Relaxed structures: amorphous SiO2/HfO2 with an oxide layer of 50% Lu and 50% Th

Each slab has the added oxide between SiO2 below and HfO2 above. Learned potentials melted, quenched and relaxed it. DFT then relaxed only its middle, for up to 12 steps.

A slab (Hf24Lu4O110Si24Th4), relaxed in r2SCAN:
166
Lattice="10.5 0 0 0 10.5 0 0 0 29" pbc="T T F"
O 7.251 0.693 5.067
O 0.292 7.362 5.098
O 4.544 0.043 5.151
O 1.915 9.595 5.223
O 9.718 9.804 5.183
O 3.735 7.748 5.292
O 5.562 2.706 5.541
O 0.119 4.393 5.516
Si 5.759 1.071 5.704
Si 0.486 8.895 5.668
Si 3.477 9.357 5.673
Si 8.717 0.44 5.799
O 9.642 1.796 5.798
O 4.323 5.068 5.798
Si 0.344 5.976 5.995
Si 3.5 6.407 6.254
Si 5.507 4.121 6.413
Si 10.071 3.192 6.51
O 6.832 5.11 6.545
O 1.92 6.02 6.472
O 9.479 6.137 6.924
O 5.866 0.78 7.301
O 8.721 3.647 7.275
O 0.529 8.757 7.302
O 3.595 9.379 7.301
O 8.28 10.356 7.271
Si 8.234 5.179 7.412
O 0.654 3.058 7.726
O 4.152 6.838 7.681
O 6.113 8.684 7.687
O 5.189 3.599 7.921
Si 6.819 10.139 7.954
Si 4.563 8.34 8.105
O 0.574 0.648 8.298
Si 0.458 9.596 8.674
Si 0.916 2.061 8.97
O 8.069 5.387 8.995
O 9.563 9.217 9.436
O 2.395 2.005 9.549
Si 4.891 3.891 9.504
O 7.065 10.3 9.527
O 4.448 8.626 9.695
O 3.56 4.739 9.76
O 1.591 9.268 9.771
O 10.439 2.288 10.245
O 4.822 2.42 10.214
O 7.933 2.865 10.298
Si 7.685 4.523 10.337
O 6.067 4.683 10.333
Si 8.312 9.655 10.325
Si 3.416 1.909 10.82
O 1.169 6.849 10.805
Si 9.081 2.06 11.09
Si 1.397 8.384 11.11
O 7.758 8.36 11.115
Si 4.154 9.3 11.146
O 3.628 0.309 11.19
O 8.769 0.413 11.3
Lu 2.92 5.808 11.375
O 8.539 5.01 11.581
O 2.994 8.265 11.753
O 2.919 2.822 12.041
O 5.449 9.118 12.089
O 0.562 9.047 12.334
Si 6.81 8.329 12.436
O 9.381 2.395 12.65
O 1.585 5.231 12.895
Lu 10.005 4.548 13.002
O 6.476 6.843 13.079
O 4.128 5.581 13.585
O 7.739 8.988 13.572
O 9.842 6.544 13.663
Th 9.472 0.158 13.845
Lu 2.795 3.717 13.961
Th 1.261 7.594 14.143
Si 5.337 6.424 14.26
O 2.756 9.444 14.517
O 0.934 0.897 14.637
O 3.503 1.682 14.553
Si 2.449 0.488 14.938
O 0.792 3.855 14.881
O 4.942 7.861 14.88
O 10.095 8.812 14.943
Th 8.326 7.195 15.056
O 8.556 4.633 15.234
O 6.21 5.635 15.426
O 7.925 0.352 15.46
O 6.082 2.565 15.977
O 2.463 7.346 16.143
O 3.411 3.786 16.201
Hf 10.209 4.376 16.343
O 10.162 6.521 16.442
Hf 3.888 8.82 16.354
O 3.035 0.345 16.492
Hf 4.301 2.011 16.552
Hf 7.1 4.032 16.645
O 7.389 8.5 16.742
Si 7.253 10.153 16.737
O 5.618 10.407 17.065
O 9.149 2.876 17.155
Th 3.266 5.665 17.44
O 4.727 7.296 17.496
O 5.392 4.774 17.899
O 0.635 10.313 17.855
O 8.188 0.203 18.006
O 0.935 4.974 18.003
O 8.282 5.412 17.969
Hf 10.046 1.397 18.372
Lu 6.599 6.992 18.429
O 3.408 9.245 18.407
O 1.347 2.332 18.504
Hf 10.193 6.77 18.475
O 4.549 2.001 18.637
O 7 3.118 18.869
O 1.259 7.697 19.116
O 8.684 7.867 19.131
Hf 4.836 10.411 19.331
O 6.198 8.787 19.417
Hf 1.626 9.635 19.367
Hf 5.164 3.729 19.595
O 3.184 4.588 19.63
Hf 1.156 3.846 19.685
Hf 8.336 4.264 19.718
Hf 8.045 9.663 19.755
O 9.808 2.889 19.878
O 9.964 0.161 20.111
O 10.095 5.485 20.121
O 3.063 0.364 20.244
O 6.582 0.578 20.239
O 6.567 5.414 20.179
O 1.31 4.314 21.806
O 4.809 4.312 21.804
O 8.306 4.315 21.807
O 1.311 9.565 21.803
O 4.808 9.561 21.805
O 8.307 9.564 21.802
O 1.31 1.591 21.999
O 4.808 1.588 22
O 8.308 1.591 21.998
O 1.308 6.84 21.998
O 4.808 6.837 21.999
O 8.308 6.839 21.999
Hf 3.058 0.474 22.29
Hf 6.558 0.474 22.29
Hf 10.058 0.477 22.286
Hf 3.057 5.723 22.288
Hf 6.557 5.723 22.29
Hf 10.057 5.725 22.29
Hf 1.31 3.06 23.39
Hf 4.809 3.059 23.388
Hf 8.309 3.059 23.39
Hf 1.309 8.31 23.386
Hf 4.809 8.307 23.389
Hf 8.309 8.31 23.386
O 3.058 1.91 23.817
O 6.559 1.91 23.816
O 10.058 1.912 23.814
O 3.059 4.351 23.761
O 6.556 4.35 23.762
O 10.058 4.353 23.763
O 3.057 7.159 23.813
O 6.559 7.16 23.815
O 10.058 7.163 23.814
O 3.058 9.6 23.762
O 6.559 9.601 23.761
O 10.057 9.603 23.756

A slab (Hf24Lu4O110Si24Th4), relaxed in r2SCAN:
166
Lattice="10.5 0 0 0 10.5 0 0 0 29" pbc="T T F"
O 6.674 5.241 5.035
O 9.338 4.465 5.176
O 5.724 2.921 5.279
O 8.583 6.984 5.264
O 5.652 0.36 5.409
O 3.814 4.537 5.49
O 0.122 8.522 5.507
O 7.84 9.416 5.503
O 0.932 2.723 5.551
O 1.144 0.239 5.75
Si 5.435 4.437 5.734
Si 8.158 5.497 5.665
O 5.369 8.294 5.655
O 3.397 1.702 5.842
O 3.029 6.829 5.871
Si 9.041 8.372 5.921
Si 5.002 1.686 6.025
Si 0.051 3.935 6.129
Si 6.322 9.556 6.069
Si 1.845 1.586 6.252
O 1.177 5.092 6.351
O 2.973 9.179 6.396
Si 1.333 9.261 6.353
Si 2.759 5.348 6.453
Si 4.019 7.942 6.487
O 5.596 4.886 7.296
O 8.157 5.403 7.292
O 9.838 3.473 7.524
O 8.956 8.503 7.543
O 5.412 1.902 7.57
O 6.14 9.698 7.687
O 1.737 1.59 7.872
O 4.577 7.365 7.923
O 0.969 8.95 7.91
O 3.217 5.222 8.035
Si 8.679 4.283 8.342
Si 4.744 5.787 8.349
O 9.903 0.354 8.605
Si 9.995 9.21 8.555
O 7.448 3.324 8.8
Si 6.177 2.355 8.893
Si 0.773 1.109 9.123
Si 5.725 10.141 9.152
O 4.128 10.477 9.173
O 6.57 0.958 9.575
O 9.411 4.972 9.602
O 5.079 3.151 9.744
O 5.141 5.839 9.902
O 1.625 0.013 10.012
O 9.746 8.592 10.023
O 0.271 2.254 10.166
O 6.041 9.089 10.324
Si 3.167 0.18 10.467
O 3.165 1.729 10.969
Si 4.231 2.909 11.095
Si 10.027 5.223 11.076
O 1.081 5.55 11.295
O 8.299 1.879 11.37
O 3.583 4.324 11.447
Si 4.511 5.682 11.417
Si 9.866 2.248 11.532
O 9.198 6.508 11.645
Si 9.794 8.066 11.562
O 3.817 9.731 11.618
O 3.355 6.797 11.709
Si 5.395 9.259 11.815
O 9.683 3.881 11.938
O 0.873 8.006 11.984
O 5.31 2.519 12.214
Si 1.819 6.689 12.256
Lu 7.248 3.541 12.371
O 5.804 5.353 12.381
O 5.629 7.869 12.528
O 8.818 8.815 12.582
O 6.13 10.4 12.727
O 10.317 1.398 12.808
Lu 8.376 0.348 13.169
O 1.84 6.423 13.844
O 7.285 2.127 13.921
O 8.029 4.839 13.891
Th 6.981 6.822 13.895
Hf 5.35 1.406 13.964
O 3.451 0.608 14.367
O 4.469 3.087 14.859
O 5.46 7.886 15.222
O 8.295 10.129 15.236
Th 9.363 3.777 15.456
O 5.73 0.364 15.643
O 1.236 4.062 15.575
O 0.185 1.569 15.744
Th 2.312 2.097 15.667
Lu 4.057 9.484 15.697
O 6.259 5.608 15.897
O 9.816 5.916 15.857
Th 1.403 6.385 16.047
O 1.33 8.794 16.095
Lu 10.134 10.08 16.333
O 7.154 2.961 16.425
Hf 5.367 3.892 16.394
Hf 7.107 10.162 16.962
Hf 5.287 7.045 17.095
O 3.342 7.75 17.147
O 4.025 5.269 17.198
O 3.144 0.197 17.283
O 8.549 8.664 17.438
O 3.819 2.733 17.471
O 5.58 9.037 17.516
O 8.695 0.896 17.848
O 9.194 3.831 17.768
Hf 2.148 8.992 18.231
Hf 7.565 2.572 18.317
O 0.676 10.364 18.269
O 6.141 1.067 18.41
O 1.438 4.984 18.537
O 0.616 7.65 18.542
O 6.083 3.965 18.748
O 6.543 6.771 18.672
Hf 3.242 4.26 18.828
Hf 4.202 0.94 18.888
Hf 9.241 7.811 19.077
O 0.784 2.478 19.369
Hf 10.308 4.189 19.391
Hf 10.052 0.888 19.47
O 3.35 9.757 19.726
O 3.632 2.551 19.945
O 4.137 5.762 19.852
O 8.866 5.899 19.897
O 8.774 2.593 19.979
Hf 6.153 5.455 19.987
O 9.057 9.569 19.986
O 5 0.78 21.575
O 10.251 0.789 21.579
O 4.994 4.283 21.57
O 10.245 4.297 21.576
O 5.001 7.779 21.578
O 10.253 7.803 21.587
O 2.47 0.787 21.772
O 7.721 0.787 21.775
O 2.465 4.286 21.763
O 7.717 4.293 21.77
O 2.471 7.789 21.775
O 7.723 7.792 21.782
Hf 3.581 2.537 22.052
Hf 8.83 2.542 22.056
Hf 3.585 6.036 22.053
Hf 8.835 6.041 22.066
Hf 3.586 9.537 22.058
Hf 8.839 9.542 22.07
Hf 0.997 0.79 23.164
Hf 6.247 0.785 23.163
Hf 0.997 4.29 23.16
Hf 6.243 4.286 23.158
Hf 1.003 7.792 23.17
Hf 6.248 7.784 23.166
O 4.946 2.537 23.529
O 10.197 2.549 23.53
O 4.95 6.029 23.532
O 10.204 6.046 23.54
O 4.951 9.533 23.536
O 2.14 2.541 23.582
O 7.388 2.538 23.581
O 2.147 6.036 23.581
O 7.393 6.035 23.591
O 2.146 9.542 23.587
O 7.393 9.538 23.593
O 10.203 9.55 23.551

A slab (Hf24Lu4O110Si24Th4), relaxed in r2SCAN:
166
Lattice="10.5 0 0 0 10.5 0 0 0 29" pbc="T T F"
O 9.456 5.36 5.133
O 4.896 7.964 5.129
O 6.75 5.894 5.155
O 4.37 0.25 5.43
O 0.571 7.324 5.43
O 1.628 4.806 5.516
O 2.514 9.02 5.531
O 4.18 5.397 5.587
Si 5.356 6.507 5.748
O 6.089 2.103 5.896
O 3.513 2.834 5.875
Si 0.357 5.767 5.869
Si 4.083 9.208 5.854
O 0.042 10.028 5.884
Si 8.049 5.33 5.96
Si 1.043 8.726 6.09
Si 4.574 1.642 6.248
Si 3.06 4.377 6.188
O 7.927 3.803 6.469
O 8.487 1.21 6.665
Si 7.349 2.369 6.877
Si 9.803 0.37 7.088
O 8.207 6.273 7.281
O 5.62 6.753 7.331
O 4.476 9.098 7.434
O 0.142 5.611 7.49
O 1.114 8.47 7.682
O 0.369 1.413 7.792
O 2.906 4.525 7.812
O 4.504 1.344 7.852
O 9.441 9.755 8.216
Si 4.758 7.742 8.268
O 6.78 2.412 8.413
Si 9.351 6.058 8.395
O 3.315 7.041 8.435
Si 0.017 8.71 8.84
Si 2.891 5.601 9.028
Si 5.437 1.745 9.09
O 9.618 7.429 9.181
Si 0.579 1.722 9.402
O 9.324 4.915 9.528
O 5.547 8.059 9.627
O 0.785 3.263 9.778
O 1.489 5.704 9.819
O 1.904 0.933 9.914
O 4.762 2.888 9.963
O 5.532 0.512 10.131
O 4.075 5.303 10.076
O 0.927 9.034 10.136
O 9.845 1.151 10.338
Si 0.294 4.717 10.304
Si 4.951 4.197 10.826
Si 1.81 10.15 10.915
O 6.539 4.672 10.95
Si 6.056 7.958 11.131
O 7.471 7.165 11.341
O 3.354 9.834 11.308
Si 4.842 0.054 11.55
O 10.393 4.937 11.833
Si 9.926 0.798 11.958
O 5.254 6.77 12.022
O 5.803 9.282 11.974
Si 6.677 5.893 12.063
O 0.853 10.485 12.211
O 4.548 4.001 12.347
O 8.583 0.058 12.45
Lu 8.649 3.729 12.485
O 10.146 2.194 12.736
O 4.895 1.047 12.775
O 2.46 5.534 12.965
Si 3.349 4.271 13.417
O 7.21 5.269 13.388
O 1.518 7.927 13.469
O 2.634 2.871 13.697
O 7.644 2.423 13.914
Lu 0.5 6.036 13.884
Th 3.778 7.459 13.986
O 9.439 4.47 14.218
Hf 7.794 0.499 14.288
O 3.39 9.563 14.624
Lu 0.501 2.668 14.749
O 4.118 4.887 14.752
Th 4.003 1.202 14.933
Th 0.967 9.437 15.011
O 9.508 0.253 15.05
O 1.752 1.002 15.238
O 5.678 7.53 15.257
O 1.213 4.644 15.38
O 6.308 10.075 15.435
O 10.044 7.512 15.475
Th 7.697 4.094 15.67
O 2.612 7.009 15.833
O 6.066 2.475 16.075
O 9.399 2.862 16.244
O 3.26 2.855 16.411
Hf 2.868 4.833 16.373
Si 6.087 8.656 16.351
O 7.541 8.423 17.134
Hf 9.435 7.469 17.329
O 1.39 9.149 17.316
O 8.428 5.748 17.425
O 4.766 8.729 17.427
O 4.366 0.794 17.736
O 4.049 5.938 17.673
Hf 2.763 7.662 17.789
O 7.781 0.731 17.9
O 0.927 6.572 17.913
O 0.992 1.257 18.029
Hf 6.116 1.939 18.006
Lu 9.48 2.105 18.198
Hf 2.832 2.134 18.262
O 7.453 3.433 18.265
O 2.122 4.035 18.373
O 9.689 8.918 18.816
O 4.638 3.183 18.906
Hf 0.971 10.103 19.215
O 9.866 3.845 19.328
Hf 8.119 5.017 19.329
Hf 4.45 5.065 19.411
Hf 0.853 5.237 19.407
O 2.799 8.893 19.415
Hf 4.623 9.881 19.361
Hf 7.928 9.872 19.371
O 6.27 8.842 19.649
O 6.248 5.802 19.785
O 9.69 0.704 19.896
O 2.738 0.899 19.886
O 6.122 0.89 19.854
O 2.728 6.138 19.898
O 9.612 6.322 19.863
O 0.954 4.924 21.508
O 4.461 4.924 21.51
O 7.955 4.921 21.512
O 0.954 10.173 21.508
O 4.464 10.173 21.509
O 7.955 10.172 21.512
O 0.954 2.197 21.701
O 4.456 2.199 21.703
O 7.953 2.196 21.709
O 0.956 7.448 21.7
O 4.458 7.448 21.704
O 7.957 7.447 21.706
Hf 2.706 1.084 21.992
Hf 6.205 1.081 21.997
Hf 9.704 1.082 21.995
Hf 2.707 6.334 21.992
Hf 6.207 6.332 21.996
Hf 9.705 6.333 21.994
Hf 0.955 3.668 23.09
Hf 4.456 3.668 23.093
Hf 7.955 3.667 23.095
Hf 0.958 8.918 23.091
Hf 4.46 8.918 23.093
Hf 7.958 8.917 23.095
O 2.704 2.52 23.516
O 6.203 2.517 23.523
O 9.706 2.519 23.52
O 2.705 4.96 23.462
O 6.205 4.958 23.469
O 9.704 4.96 23.466
O 2.707 7.77 23.517
O 6.207 7.767 23.522
O 9.709 7.769 23.518
O 2.707 10.21 23.461
O 6.206 10.208 23.471
O 9.706 10.21 23.468

A slab (Hf24Lu4O110Si24Th4), relaxed in r2SCAN:
166
Lattice="10.5 0 0 0 10.5 0 0 0 29" pbc="T T F"
O 3.771 7.743 5.109
O 9.585 5.311 5.212
O 9.465 2.635 5.335
O 9.933 0.17 5.387
O 1.26 6.575 5.386
O 5.697 9.625 5.389
O 1.648 9.165 5.486
O 7.476 1.032 5.75
Si 2.315 7.725 5.805
O 9.752 8.157 5.765
O 6.062 6.858 5.88
Si 5.131 8.196 5.896
Si 10.224 6.617 5.95
Si 9.016 1.282 6.103
O 4.958 1.707 6.086
Si 9.757 3.975 6.14
Si 0.182 9.459 6.103
Si 6.038 0.501 6.212
O 5.662 4.224 6.454
O 0.708 3.971 6.857
Si 4.71 3.021 7.024
O 3.136 3.356 7.052
Si 5.891 5.716 7.054
O 8.655 4.036 7.329
O 2.402 7.455 7.415
O 9.818 6.382 7.522
O 4.741 8.423 7.466
O 9.345 1.273 7.724
O 0.458 9.829 7.678
O 6.136 0.165 7.772
Si 1.774 3.389 7.923
O 4.539 5.926 7.946
O 7.151 5.95 8.043
Si 8.667 5.42 8.163
Si 3.788 7.325 8.222
O 1.317 1.88 8.353
Si 0.189 0.711 8.512
O 5.104 2.772 8.568
O 2.165 4.138 9.328
Si 5.79 10.091 9.274
O 4.218 9.861 9.574
O 9.144 5.234 9.665
O 3.354 7.453 9.743
O 6.51 8.763 9.948
O 10.058 0.647 10.019
Si 5.014 2.26 10.063
O 6.061 0.923 10.239
O 3.484 1.702 10.192
O 1.82 10.076 10.342
Si 3.294 0.164 10.644
O 7.208 6.284 10.921
Si 1.954 4.163 10.986
O 0.416 3.64 11.065
Si 8.464 5.267 11.12
Si 0.363 10.105 11.051
Si 6.43 7.661 11.184
O 10.124 8.743 11.217
O 5.411 3.086 11.347
Si 3.333 7.076 11.313
O 2.506 5.679 11.399
O 8.167 3.738 11.566
Hf 9.58 2.316 11.7
O 4.95 7.232 11.661
O 3.711 0.084 12.22
O 0.451 0.621 12.308
O 2.638 3.392 12.259
O 9.437 5.883 12.268
O 2.622 8.04 12.381
O 7.26 8.338 12.47
O 8.177 1.121 12.789
Th 5.961 1.523 12.918
Lu 9.591 7.879 13.055
O 10.042 2.745 13.541
Hf 2.475 9.6 13.685
Si 6.922 8.819 14.036
O 0.571 9.079 14.018
Lu 9.437 4.751 14.111
O 5.907 10.029 14.114
O 7.337 4.791 14.263
O 4.696 5.615 14.323
O 4.734 2.466 14.44
Th 3.1 3.902 14.368
Th 10.068 0.664 14.52
O 8.414 9.131 14.617
O 6.345 7.449 14.747
O 1.894 0.748 14.786
Si 6.231 5.74 14.833
O 9.672 6.688 14.899
O 0.803 4.353 15.177
O 3.225 9.016 15.394
Lu 4.285 7.283 15.967
O 2.847 5.776 16.28
O 10.075 2.318 16.39
O 2.333 2.773 16.409
Si 0.814 3.402 16.475
O 6.066 5.699 16.462
Lu 9.646 8.013 16.458
O 10.347 10.108 16.627
Th 2.793 0.46 16.979
O 4.809 9.65 17.618
O 0.848 7.405 17.839
O 8.046 7.477 17.828
O 4.545 1.798 17.91
O 0.751 4.266 17.89
O 7.899 10.024 17.927
Hf 9.555 0.86 18.033
O 7.747 1.985 17.959
Hf 2.303 5.961 18.131
O 4.245 6.988 18.098
Hf 6.18 0.521 18.35
O 1.061 1.391 18.309
Hf 6.758 5.961 18.32
O 8.352 4.864 18.636
O 2.585 9.572 18.989
O 2.839 4.342 19.277
O 5.926 4.341 19.264
Hf 4.353 8.543 19.386
Hf 1.155 2.965 19.501
Hf 4.399 3.055 19.496
Hf 7.78 3.244 19.494
Hf 8.043 8.63 19.515
O 9.855 9.864 19.467
Hf 0.874 8.496 19.569
O 9.659 2.272 19.846
O 6.126 9.687 19.819
O 6.323 7.18 19.91
O 6.145 1.874 20.011
O 2.555 7.178 19.984
O 2.767 1.917 20.085
O 9.664 7.372 20.075
O 0.929 3.145 21.639
O 4.435 3.144 21.633
O 7.933 3.146 21.636
O 0.934 8.396 21.649
O 4.436 8.397 21.649
O 7.937 8.399 21.65
O 0.933 0.618 21.836
O 4.434 0.617 21.835
O 7.934 0.618 21.843
O 0.935 5.87 21.837
O 4.435 5.87 21.832
O 7.934 5.873 21.837
Hf 2.684 1.734 22.119
Hf 6.183 1.733 22.121
Hf 9.683 1.736 22.125
Hf 2.685 6.987 22.13
Hf 6.184 6.988 22.129
Hf 9.685 6.988 22.131
Hf 0.933 4.399 23.223
Hf 4.434 4.397 23.218
Hf 7.932 4.397 23.221
Hf 7.934 9.65 23.236
Hf 0.934 9.652 23.232
Hf 4.433 9.652 23.233
O 2.685 3.106 23.588
O 6.182 3.103 23.59
O 9.68 3.105 23.596
O 2.684 8.358 23.603
O 6.185 8.355 23.605
O 9.687 8.358 23.606
O 2.683 0.301 23.654
O 6.18 0.299 23.657
O 9.685 0.301 23.657
O 2.685 5.546 23.651
O 6.181 5.545 23.65
O 9.683 5.546 23.651

A slab (Hf24Lu4O110Si24Th4), relaxed in r2SCAN:
166
Lattice="10.5 0 0 0 10.5 0 0 0 30" pbc="T T F"
O 0.125 0.099 5.484
O 0.422 7.996 5.542
O 2.744 9.601 5.691
O 8.546 9.056 5.788
O 8.246 1.367 5.909
Si 1.164 9.407 5.95
O 7.656 3.997 6.093
O 8.871 6.288 6.051
Si 9.131 0.048 6.191
Si 9.46 7.758 6.271
O 4.395 0.877 6.641
O 6.388 6.367 6.628
O 4.925 8.612 6.706
Si 7.702 5.45 6.827
Si 7.792 2.586 6.898
Si 3.871 9.848 6.876
O 3.899 6.18 7.348
Si 5.206 7.167 7.389
O 3.931 3.467 7.452
O 6.352 2.299 7.552
O 1.158 9.436 7.561
Si 4.771 2.083 7.684
O 9.299 10.493 7.82
O 9.624 7.905 7.907
O 8.867 2.793 8.109
Si 3.706 4.853 8.284
O 7.91 5.144 8.433
Si 10.282 9.322 8.368
O 3.472 9.816 8.464
O 2.251 5.004 8.983
O 5.641 7.363 8.954
O 4.45 1.598 9.197
Si 8.786 3.986 9.22
O 10.266 4.554 9.511
O 4.799 5.004 9.524
Si 3.824 0.194 9.716
O 0.085 9.614 9.927
Si 1.199 4.875 10.173
Si 5.446 6.355 10.242
O 4.947 9.852 10.454
O 8.239 3.422 10.614
O 2.469 0.394 10.654
O 1.137 6.379 10.777
O 7.195 0.722 11.101
O 6.774 6.126 11.111
Si 1.045 10.113 11.127
O 1.685 3.739 11.219
O 4.302 6.974 11.315
Si 5.859 10.485 11.604
O 0.442 0.863 11.976
O 1.417 8.784 11.973
Th 8.591 1.924 12.201
Si 0.976 7.199 12.151
O 4.764 1.113 12.277
Lu 2.257 2.188 12.361
Lu 8.181 6.018 12.628
O 9.971 7.058 12.647
O 6.19 9.355 12.633
Si 3.868 6.923 12.861
O 9.474 4.232 12.98
O 6.718 2.642 13.13
O 2.249 6.585 13.089
Si 5.288 2.056 13.524
O 4.661 5.621 13.562
O 3.937 2.955 13.785
O 8.605 10.176 13.815
O 4.113 8.111 13.958
O 1.19 3.09 14.085
O 6.87 7.113 14.248
Si 10.331 3.998 14.336
Lu 6.641 9.364 14.577
Si 5.846 5.946 14.713
O 5.572 1.081 14.829
O 6.813 4.639 14.816
Si 9.481 9.69 15.097
O 0.504 5.226 15.154
O 0.198 0.271 15.277
O 9.184 3.359 15.304
Th 2.846 4.463 15.316
O 10.131 8.217 15.287
O 2.942 0.373 15.571
Si 7.883 4.102 15.983
O 4.829 6.15 15.967
Th 3.529 8.129 16.131
O 8.238 9.658 16.214
Si 1.459 0.387 16.275
O 5.287 9.51 16.505
Hf 4.603 1.081 16.585
O 3.533 2.833 16.7
O 8.316 5.513 16.721
O 2.192 6.273 16.744
Lu 10.27 6.711 16.658
O 7.195 2.92 16.811
O 1.652 9.438 17.049
O 1.181 1.566 17.326
O 5.875 1.056 18.254
Th 7.321 9.492 18.285
O 8.88 7.535 18.424
O 0.992 4.333 18.485
O 6.208 7.52 18.512
O 3.34 0.637 18.551
O 8.596 0.912 18.629
O 3.511 7.834 18.587
Hf 2.247 2.668 18.672
O 3.478 4.377 18.734
O 6.196 4.36 18.675
O 0.938 7.643 18.687
Hf 7.348 2.614 18.818
O 8.735 4.188 18.834
Hf 7.461 5.934 18.914
Hf 2.171 5.98 18.977
Hf 2.176 9.38 19.032
O 0.672 2.293 20.001
Hf 4.744 0.808 20.132
O 5.849 9.582 20.112
O 0.601 9.708 20.133
Hf 9.784 0.779 20.222
Hf 10.152 4.144 20.164
Hf 4.863 4.299 20.19
Hf 4.912 7.729 20.159
Hf 9.982 7.718 20.158
O 5.934 2.475 20.366
O 0.685 5.928 20.433
O 3.368 2.479 20.511
O 5.991 6.028 20.504
O 8.643 9.434 20.542
O 3.434 6.116 20.608
O 8.647 6.104 20.609
O 8.66 2.5 20.685
O 3.388 9.502 20.654
O 4.545 0.762 22.277
O 9.797 0.763 22.289
O 4.545 4.269 22.282
O 9.796 4.266 22.29
O 4.545 7.762 22.279
O 9.798 7.76 22.289
O 2.018 0.762 22.475
O 7.27 0.763 22.479
O 2.016 4.266 22.47
O 7.271 4.264 22.48
O 2.015 7.759 22.476
O 7.269 7.764 22.482
Hf 3.134 2.515 22.757
Hf 8.387 2.513 22.77
Hf 3.136 6.013 22.762
Hf 8.387 6.015 22.773
Hf 3.133 9.511 22.759
Hf 8.385 9.513 22.771
Hf 0.552 0.761 23.87
Hf 5.795 0.762 23.864
Hf 0.553 4.262 23.871
Hf 5.799 4.263 23.867
Hf 0.55 7.76 23.874
Hf 5.795 7.763 23.868
O 4.502 2.514 24.232
O 9.757 2.513 24.244
O 4.501 6.022 24.241
O 9.755 6.019 24.25
O 4.502 9.514 24.232
O 9.758 9.515 24.243
O 1.7 2.515 24.287
O 6.944 2.513 24.291
O 1.699 6.008 24.294
O 6.943 6.011 24.295
O 1.7 9.51 24.293
O 6.944 9.514 24.295
